Relaxed structures: Amm2 La4O4Se3(100) on Fm-3m SrS(100)

2 cells of La4O4Se3(100) on 3 of SrS(100), with [010] along [011]; the film is strained by +4.1% and −2.9% in the plane and −0.4% along its normal. The learned potential PET-MAD placed the film on the substrate, for up to three pairs of terminations. DFT then relaxed up to 6 Å on each side of the interface, with the rest of the substrate held and the rest of the film rigid, and the same atoms of each slab alone.

The interface (24 La, 24 O, 18 S, 18 Se and 18 Sr atoms), relaxed in r2SCAN+rVV10:
102
Lattice="4.2603 0 0 0 12.7808 0 0 0 56" pbc="T T F"
S 0.004 0.003 6.54
S 0.004 4.264 6.54
S 0.004 8.524 6.54
Sr 2.134 2.133 6.586
Sr 2.134 6.393 6.586
Sr 2.134 10.653 6.586
Sr 0.005 0.004 9.528
S 2.133 2.134 9.543
Sr 0.005 4.264 9.528
S 2.133 6.395 9.543
Sr 0.005 8.524 9.528
S 2.133 10.655 9.543
S 0 0 12.55
Sr 2.13 2.13 12.55
S 0 4.26 12.55
Sr 2.13 6.39 12.55
S 0 8.521 12.55
Sr 2.13 10.651 12.55
Sr 0 0 15.563
S 2.13 2.13 15.563
Sr 0 4.26 15.563
S 2.13 6.39 15.563
Sr 0 8.521 15.563
S 2.13 10.651 15.563
Sr 2.129 6.35 18.545
S 4.26 8.503 18.518
S 4.259 0.006 18.583
Sr 2.129 2.131 18.616
S 4.259 4.236 18.599
Sr 2.129 10.658 18.555
Sr 4.259 8.587 21.443
S 2.128 6.327 21.51
S 2.129 10.679 21.536
Sr 4.259 12.746 21.556
S 2.128 2.076 21.708
Sr 4.258 4.161 21.687
O 4.258 4.809 24.201
La 2.128 6.045 24.371
Se 4.258 8.308 24.37
La 2.127 10.031 26.096
La 4.258 3.548 26.179
O 2.127 4.625 26.264
O 4.257 11.003 26.296
Se 2.128 1.219 26.992
Se 4.257 7.69 27.131
La 4.258 12.011 28.315
O 4.257 4.394 28.371
La 2.127 5.672 28.413
O 2.127 10.763 28.363
Se 2.127 1.375 29.506
Se 4.257 7.627 29.656
O 2.126 4.712 30.536
O 4.256 11.103 30.536
La 4.258 3.51 30.592
La 2.128 9.9 30.592
Se 2.125 1.867 32.603
O 4.258 4.76 32.606
La 2.127 5.883 32.605
Se 4.255 8.258 32.603
O 2.128 11.151 32.606
La 4.258 12.274 32.605
La 4.257 3.507 34.624
La 2.127 9.898 34.624
O 2.126 4.71 34.678
O 4.256 11.1 34.678
Se 2.127 1.297 35.612
Se 4.258 7.688 35.612
O 0 4.408 36.854
La 2.128 5.653 36.853
O 2.131 10.798 36.854
La 4.258 12.043 36.853
Se 2.131 1.301 38.1
Se 0 7.692 38.1
O 2.126 4.712 39.033
O 4.256 11.103 39.033
La 4.258 3.51 39.089
La 2.128 9.9 39.089
Se 2.125 1.867 41.1
O 4.258 4.76 41.103
La 2.127 5.883 41.102
Se 4.255 8.258 41.1
O 2.128 11.151 41.103
La 4.258 12.274 41.102
La 4.257 3.507 43.121
La 2.127 9.898 43.121
O 2.126 4.71 43.175
O 4.256 11.1 43.175
Se 2.127 1.297 44.109
Se 4.258 7.688 44.109
La 4.258 12.133 45.24
O 2.13 10.84 45.26
O 4.26 4.336 45.354
La 2.128 5.564 45.398
Se 2.129 1.254 46.749
Se 0.001 7.589 46.656
O 4.259 11.014 47.332
O 2.128 4.523 47.401
La 2.129 9.899 47.374
La 4.255 3.541 47.61
La 4.256 12.275 49.249
O 2.132 11.16 49.273
Se 2.131 1.792 49.531

The strained slab of Amm2 La4O4Se3(100) alone (24 La, 24 O and 18 Se atoms), relaxed in r2SCAN+rVV10:
66
Lattice="4.2603 0 0 0 12.7808 0 0 0 38.4" pbc="T T F"
Se 4.254 8.149 6.489
O 4.255 4.728 6.754
La 2.123 5.847 6.791
La 2.124 9.886 8.437
O 4.255 10.857 8.641
La 4.255 3.464 8.661
O 2.124 4.566 8.695
Se 4.255 7.576 9.225
Se 2.125 1.122 9.336
La 4.255 11.902 10.648
O 2.124 10.673 10.696
O 4.255 4.382 10.783
La 2.124 5.675 10.802
Se 2.124 1.304 11.852
Se 4.255 7.64 11.874
La 4.255 3.452 12.947
O 2.123 4.654 12.891
La 2.125 9.842 12.947
O 4.254 11.045 12.891
Se 2.122 1.809 14.958
O 4.256 4.702 14.961
La 2.125 5.825 14.96
Se 4.252 8.2 14.958
O 2.126 11.093 14.961
La 4.255 12.216 14.96
La 4.254 3.449 16.979
O 2.124 4.652 17.032
La 2.124 9.84 16.979
O 4.254 11.042 17.032
Se 2.125 1.239 17.967
Se 4.255 7.63 17.967
O 4.258 4.35 19.209
La 2.126 5.595 19.208
O 2.128 10.74 19.209
La 4.256 11.985 19.208
Se 2.128 1.243 20.456
Se 4.258 7.634 20.456
La 4.255 3.452 21.444
O 2.123 4.654 21.388
La 2.125 9.842 21.444
O 4.254 11.045 21.388
Se 2.122 1.809 23.455
O 4.256 4.702 23.458
La 2.125 5.825 23.457
Se 4.252 8.2 23.455
O 2.126 11.093 23.458
La 4.255 12.216 23.457
La 4.254 3.449 25.476
O 2.124 4.652 25.53
La 2.124 9.84 25.476
O 4.254 11.042 25.53
Se 2.125 1.239 26.464
Se 4.255 7.63 26.464
O 2.127 10.782 27.615
La 4.256 12.075 27.595
O 4.257 4.277 27.709
La 2.125 5.506 27.753
Se 4.259 7.531 29.011
Se 2.127 1.196 29.104
La 2.127 9.84 29.729
O 4.256 10.956 29.687
O 2.126 4.465 29.756
La 4.252 3.483 29.965
O 2.129 11.102 31.628
La 4.254 12.217 31.604
Se 2.129 1.734 31.886
